Relaxed structures from a DFT study of Ta on Pt's site in Pt (Fm-3m)

They can include metastable forms and reference structures, such as a clean host or a free molecule. Learned potentials proposed many of the starting structures, and made any amorphous part.

A periodic cell (Pt107Ta, net moment 21.7 μB), relaxed in r2SCAN:
108
Lattice="0 0 11.821 11.821 0 0 0 11.821 0" pbc="T T T"
Pt 0.025 0 0
Pt 3.916 0 0
Ta 7.881 0 0
Pt 5.936 1.945 0
Pt 9.826 1.945 0
Pt 1.97 1.98 0
Pt 0.009 3.949 0
Pt 3.931 3.949 0
Pt 7.881 3.965 0
Pt 1.97 5.91 0
Pt 5.901 5.91 0
Pt 9.861 5.91 0
Pt 0.009 7.872 0
Pt 3.931 7.872 0
Pt 7.881 7.856 0
Pt 1.97 9.841 0
Pt 5.936 9.876 0
Pt 9.826 9.876 0
Pt 5.936 0 1.945
Pt 9.826 0 1.945
Pt 7.881 1.945 1.945
Pt 7.881 9.876 1.945
Pt 1.97 0 1.98
Pt 3.948 1.963 1.963
Pt 11.813 1.963 1.963
Pt 1.97 3.939 1.974
Pt 5.918 3.932 1.963
Pt 9.844 3.932 1.963
Pt -0.001 5.91 1.974
Pt 3.941 5.91 1.974
Pt 7.881 5.91 1.98
Pt 1.97 7.882 1.974
Pt 5.918 7.889 1.963
Pt 9.844 7.889 1.963
Pt 3.948 9.858 1.963
Pt 11.813 9.858 1.963
Pt 0.009 0 3.949
Pt 3.931 0 3.949
Pt 1.97 1.974 3.939
Pt 5.918 1.963 3.932
Pt 9.844 1.963 3.932
Pt 3.946 3.934 3.934
Pt 7.881 3.949 3.949
Pt 11.815 3.934 3.934
Pt 1.97 5.91 3.941
Pt 5.907 5.91 3.939
Pt 9.854 5.91 3.939
Pt 3.946 7.887 3.934
Pt 7.881 7.872 3.949
Pt 11.815 7.887 3.934
Pt 1.97 9.847 3.939
Pt 5.918 9.858 3.932
Pt 9.844 9.858 3.932
Pt 7.881 0 3.965
Pt 1.97 0 5.91
Pt 5.901 0 5.91
Pt 9.861 0 5.91
Pt -0.001 1.974 5.91
Pt 3.941 1.974 5.91
Pt 7.881 1.98 5.91
Pt 1.97 3.941 5.91
Pt 5.907 3.939 5.91
Pt 9.854 3.939 5.91
Pt 0 5.91 5.91
Pt 3.94 5.91 5.91
Pt 7.881 5.91 5.91
Pt 1.97 7.88 5.91
Pt 5.907 7.882 5.91
Pt 9.854 7.882 5.91
Pt -0.001 9.847 5.91
Pt 3.941 9.847 5.91
Pt 7.881 9.841 5.91
Pt 0.009 0 7.872
Pt 3.931 0 7.872
Pt 7.881 0 7.856
Pt 1.97 1.974 7.882
Pt 5.918 1.963 7.889
Pt 9.844 1.963 7.889
Pt 3.946 3.934 7.887
Pt 7.881 3.949 7.872
Pt 11.815 3.934 7.887
Pt 1.97 5.91 7.88
Pt 5.907 5.91 7.882
Pt 9.854 5.91 7.882
Pt 3.946 7.887 7.887
Pt 7.881 7.872 7.872
Pt 11.815 7.887 7.887
Pt 1.97 9.847 7.882
Pt 5.918 9.858 7.889
Pt 9.844 9.858 7.889
Pt 1.97 0 9.841
Pt 1.97 3.939 9.847
Pt -0.001 5.91 9.847
Pt 3.941 5.91 9.847
Pt 7.881 5.91 9.841
Pt 1.97 7.882 9.847
Pt 5.936 0 9.876
Pt 9.826 0 9.876
Pt 7.881 1.945 9.876
Pt 3.948 1.963 9.858
Pt 11.813 1.963 9.858
Pt 5.918 3.932 9.858
Pt 9.844 3.932 9.858
Pt 5.918 7.889 9.858
Pt 9.844 7.889 9.858
Pt 3.948 9.858 9.858
Pt 7.881 9.876 9.876
Pt 11.813 9.858 9.858
